Relaxed surfaces of Cs2RuIr3SiAs3 (P1)

Miller indices refer to the conventional cell with roughly a = 5.7 Å, b = 5.7 Å, c = 7.9 Å, alpha = 68.7°, beta = 90.0°, gamma = 90.0°. A slab's termination, or an adsorbate's site, needn't be the most stable one. Unless it was free, the lattice is the bulk crystal's, which may come from another functional.

A (001) slab (6 As, 4 Cs, 6 Ir, 2 Ru and 2 Si atoms), relaxed in RPBE with the first 11 atoms held:
20
Lattice="5.8238 0 0 0.0321 5.8238 0 0 0 31.6312" pbc="T T F"
Cs 4.359 1.439 7.35
As 1.447 1.478 9.405
As 4.415 4.35 9.406
Ru 0.026 2.92 10.774
Ir 2.916 2.926 10.766
Ir 0.048 5.811 10.766
Ir 2.933 5.812 10.775
Si 1.471 4.359 12.024
As 4.394 1.473 12.089
Cs 1.478 1.463 14.555
Cs 4.39 4.372 14.576
As 4.401 1.441 17.04
As 1.466 4.392 17.055
Ru 0.008 0.016 18.407
Ir 2.906 0.022 18.399
Ir 0.03 2.898 18.399
Ir 2.924 2.899 18.408
Si 1.457 1.45 19.663
As 4.412 4.389 19.728
Cs 1.5 4.363 21.872

A (001) slab with CO added as an adsorbate (12 As, 1 C, 8 Cs, 12 Ir, 1 O, 4 Ru and 4 Si atoms), relaxed in RPBE with the first 22 atoms held:
42
Lattice="-5.7916 5.8238 0 -5.8559 -5.8238 0 0 0 31.6312" pbc="T T F"
Cs -7.288 1.439 7.35
Cs -1.464 1.439 7.35
As -4.409 -4.346 9.405
As -7.265 -1.474 9.406
As -4.377 1.478 9.405
As -7.233 4.35 9.406
Ir -8.764 -2.897 10.766
Ru -5.83 -2.904 10.774
Ir -2.94 -2.897 10.766
Ir -11.632 -0.013 10.766
Ir -8.747 -0.011 10.775
Ir -5.808 -0.013 10.766
Ir -2.923 -0.011 10.775
Ru -5.798 2.92 10.774
Si -4.385 -1.465 12.024
Si -4.352 4.359 12.024
As -7.286 -4.351 12.089
As -7.253 1.473 12.089
Cs -7.289 -1.452 14.576
Cs -1.466 -1.452 14.576
Cs -10.169 1.463 14.555
Cs -4.345 1.463 14.555
As -4.421 -1.387 16.995
As -7.215 1.423 16.984
As -10.254 -1.39 17.133
As -7.242 -4.423 17.172
Ir -8.716 2.902 18.23
Ir -5.78 -2.901 18.417
Ir -8.754 0.035 18.41
Ru -5.82 0.022 18.402
Ir -2.933 -0.016 18.438
Ir -5.803 2.913 18.432
Ir -2.908 2.905 18.411
Ru -5.889 -5.768 18.907
As -7.258 -1.421 19.73
Si -4.377 1.442 19.672
Si -9.964 1.612 19.723
As -7.398 4.171 19.811
C -6.244 -5.164 20.627
O -6.547 -4.895 21.753
Cs -10.016 -1.633 21.974
Cs -4.426 -1.405 21.973

A (001) slab with CO added as an adsorbate (12 As, 1 C, 8 Cs, 12 Ir, 1 O, 4 Ru and 4 Si atoms), relaxed in RPBE with the first 22 atoms held:
42
Lattice="-5.7916 5.8238 0 -5.8559 -5.8238 0 0 0 31.6312" pbc="T T F"
Cs -10.179 -1.462 7.255
Cs -4.355 -1.462 7.255
As -7.267 -1.436 9.4
As -1.443 -1.436 9.4
Si -4.398 -4.375 9.465
Si -4.366 1.449 9.465
Ir -5.821 -2.922 10.729
Ir -2.936 -2.921 10.72
Ru -11.635 0.01 10.721
Ir -8.745 0.017 10.729
Ru -5.811 0.01 10.721
Ir -2.921 0.017 10.729
Ir -5.789 2.902 10.729
Ir -2.904 2.903 10.72
As -7.279 -4.383 12.083
As -10.213 -1.432 12.084
As -4.39 -1.432 12.084
As -7.247 1.441 12.083
Cs -7.289 -1.452 14.555
Cs -1.466 -1.452 14.555
Cs -10.169 1.463 14.576
Cs -4.345 1.463 14.576
As -7.286 -4.351 17.047
As -7.255 1.472 17.047
Si -4.387 -1.467 17.101
Si -4.354 4.358 17.104
Ir -8.768 -2.894 18.362
Ru -5.827 -2.899 18.354
Ir -2.946 -2.894 18.362
Ir -11.629 -0.017 18.362
Ir -8.751 -0.016 18.354
Ir -5.806 -0.018 18.362
Ir -2.928 -0.016 18.352
Ru -5.795 2.924 18.354
As -4.411 -4.347 19.725
As -7.267 -1.476 19.725
As -4.377 1.477 19.722
As -7.234 4.351 19.722
Cs -7.284 1.443 21.819
Cs -1.473 1.431 21.859
C -3.719 -0.807 23.974
O -4.528 -1.613 24.146

A (001) slab with CO added as an adsorbate (12 As, 1 C, 8 Cs, 12 Ir, 1 O, 4 Ru and 4 Si atoms), relaxed in RPBE with the first 22 atoms held:
42
Lattice="-5.7916 5.8238 0 -5.8559 -5.8238 0 0 0 31.6312" pbc="T T F"
Cs -7.288 1.439 7.35
Cs -1.464 1.439 7.35
As -4.409 -4.346 9.405
As -7.265 -1.474 9.406
As -4.377 1.478 9.405
As -7.233 4.35 9.406
Ir -8.764 -2.897 10.766
Ru -5.83 -2.904 10.774
Ir -2.94 -2.897 10.766
Ir -11.632 -0.013 10.766
Ir -8.747 -0.011 10.775
Ir -5.808 -0.013 10.766
Ir -2.923 -0.011 10.775
Ru -5.798 2.92 10.774
Si -4.385 -1.465 12.024
Si -4.352 4.359 12.024
As -7.286 -4.351 12.089
As -7.253 1.473 12.089
Cs -7.289 -1.452 14.576
Cs -1.466 -1.452 14.576
Cs -10.169 1.463 14.555
Cs -4.345 1.463 14.555
As -7.222 1.448 16.987
As -4.441 -1.42 17.077
As -4.374 4.382 17.066
As -7.255 -4.368 17.158
Ir -2.915 -2.899 18.315
Ir -8.75 0.022 18.328
Ru -5.839 0.016 18.428
Ir -2.943 0.012 18.417
Ir -5.809 2.936 18.414
Ir -2.919 2.929 18.425
Ru -5.869 -5.744 18.712
Ir -5.828 -2.936 18.674
Si -4.392 1.464 19.675
As -1.533 -1.507 19.801
As -7.34 -1.343 19.802
Si -9.831 1.5 19.78
C -6.242 -4.502 20.194
O -6.625 -4.376 21.342
Cs -4.382 4.365 21.947
Cs -4.431 -1.439 21.959

A (001) slab (12 As, 8 Cs, 12 Ir, 4 Ru and 4 Si atoms), relaxed in RPBE with the first 22 atoms held:
40
Lattice="-5.7916 5.8238 0 -5.8559 -5.8238 0 0 0 31.6312" pbc="T T F"
Cs -7.288 1.439 7.35
Cs -1.464 1.439 7.35
As -4.409 -4.346 9.405
As -7.265 -1.474 9.406
As -4.377 1.478 9.405
As -7.233 4.35 9.406
Ir -8.764 -2.897 10.766
Ru -5.83 -2.904 10.774
Ir -2.94 -2.897 10.766
Ir -11.632 -0.013 10.766
Ir -8.747 -0.011 10.775
Ir -5.808 -0.013 10.766
Ir -2.923 -0.011 10.775
Ru -5.798 2.92 10.774
Si -4.385 -1.465 12.024
Si -4.352 4.359 12.024
As -7.286 -4.351 12.089
As -7.253 1.473 12.089
Cs -7.289 -1.452 14.576
Cs -1.466 -1.452 14.576
Cs -10.169 1.463 14.555
Cs -4.345 1.463 14.555
As -7.277 -4.384 17.035
As -10.211 -1.433 17.05
As -4.387 -1.433 17.049
As -7.246 1.441 17.035
Ru -5.845 -5.809 18.402
Ir -5.823 -2.927 18.393
Ir -8.74 0.021 18.393
Ru -5.813 0.015 18.4
Ir -2.916 0.021 18.393
Ir -8.722 2.898 18.403
Ir -5.791 2.897 18.393
Ir -2.898 2.898 18.402
As -7.265 -1.435 19.721
Si -10.187 1.45 19.658
Si -4.364 1.45 19.658
As -7.233 4.388 19.721
Cs -10.177 -1.464 21.868
Cs -4.353 -1.461 21.869
